Relaxed crystal structures

Zr3AsO (Cmcm), relaxed in r2SCAN:
{"group": "Cmcm", "cell": {"a": 3.558, "b": 11.045, "c": 8.471}, "sites": [["Zr", "4c", 0, 0.059, 0.25], ["Zr", "8f", 0, 0.362, 0.0551], ["As", "4c", 0, 0.7468, 0.25], ["O", "4a", 0, 0, 0]]}
